Relaxed crystal structures

Te2Se (P63mc), relaxed in r2SCAN+rVV10:
{"group": "P6_3mc", "cell": {"a": 4.075, "c": 12.75}, "sites": [["Te", "2a", 0, 0, 0], ["Te", "2b", "1/3", "2/3", 0.1473], ["Se", "2b", "1/3", "2/3", 0.7737]]}

Mg3Te2Se (R-3m), relaxed in r2SCAN+rVV10:
{"group": "R-3m", "cell": {"a": 4.086, "c": 29.928}, "sites": [["Se", "3a", 0, 0, 0], ["Mg", "3b", 0, 0, 0.5], ["Mg", "6c", 0, 0, 0.3842], ["Te", "6c", 0, 0, 0.2244]]}
